Relaxed structures: InP/In0.5625Al0.125Ga0.3125As on InP(001)

Each layer is strained to the substrate's lattice, and an alloy is one quasirandom cell.

A superlattice of the two layers (Al2As24Ga9In37P24), relaxed in r2SCAN:
96
Lattice="8.3226 0 0 0 8.3226 0 0 0 35.3763" pbc="T T T"
In 0.011 4.188 0.713
In 0.011 8.294 0.713
In 4.149 8.293 0.719
In 4.15 4.188 0.761
P 2.068 4.166 2.221
P 6.253 4.184 2.196
P 2.077 8.315 2.208
P 6.243 8.296 2.182
In 6.244 2.076 3.646
In 2.076 2.076 3.681
In 2.075 6.244 3.694
In 6.244 6.244 3.694
P 4.168 2.079 5.139
P 8.313 2.078 5.145
P 4.16 6.241 5.16
P 8.321 6.243 5.167
In 4.162 0.004 6.625
In 8.319 0.004 6.628
In 4.162 4.155 6.627
In 8.319 4.155 6.629
P 2.078 0.001 8.098
P 6.241 0 8.1
P 2.079 4.159 8.103
P 6.24 4.159 8.105
In 2.077 2.077 9.576
In 6.243 2.077 9.575
In 2.076 6.245 9.576
In 6.243 6.245 9.576
P 4.161 2.069 11.041
P 4.162 6.253 11.047
P 8.321 2.077 11.053
P 8.319 6.245 11.059
In 4.164 0.003 12.537
In 8.318 0.003 12.539
In 4.163 4.157 12.493
In 8.318 4.157 12.528
P 2.08 0.004 14.012
P 6.241 0.013 14.025
P 6.222 4.148 13.985
P 2.097 4.157 13.971
In 2.099 2.099 15.469
In 6.222 2.099 15.506
In 2.099 6.224 15.455
In 6.223 6.224 15.455
P 0.017 2.176 16.941
P 8.321 6.151 16.896
P 4.141 2.076 17.011
P 4.162 6.244 16.966
Ga 0.014 4.184 18.234
Ga 4.151 4.182 18.242
In 0.013 8.305 18.293
Ga 4.148 8.299 18.262
As 2.085 4.25 19.627
As 6.243 4.167 19.572
As 6.125 8.321 19.697
As 2.198 8.222 19.751
In 2.119 2.113 21.154
In 6.194 2.124 21.205
Ga 2.125 6.196 21.155
In 6.206 6.202 21.213
As 0.126 6.238 22.592
As 0.019 2.076 22.682
As 4.038 6.127 22.716
As 4.129 2.186 22.807
In 0.073 4.179 24.214
Al 4.105 4.175 24.218
In 0.078 8.298 24.217
In 4.1 8.299 24.221
As 6.141 4.18 25.566
As 6.251 8.315 25.689
As 2.201 4.17 25.787
As 2.088 0.003 25.909
Ga 2.118 2.125 27.215
In 6.205 2.127 27.193
Al 2.115 6.211 27.207
In 6.203 6.205 27.199
As 0.104 2.195 28.618
As 0.097 6.128 28.59
As 4.055 2.086 28.738
As 4.059 6.241 28.712
In 0.052 8.308 30.047
Ga 0.059 4.179 30.072
Ga 4.108 4.181 30.093
Ga 4.098 8.306 30.094
As 6.149 0.003 31.432
As 6.249 4.162 31.359
As 2.079 4.248 31.532
As 2.162 8.233 31.605
In 2.095 2.099 33.047
In 6.221 2.104 32.98
Ga 2.096 6.223 33.028
In 6.225 6.222 32.979
As 0.084 6.241 34.453
As 4.075 6.219 34.489
As 4.178 2.099 34.595
As 8.301 2.08 34.557
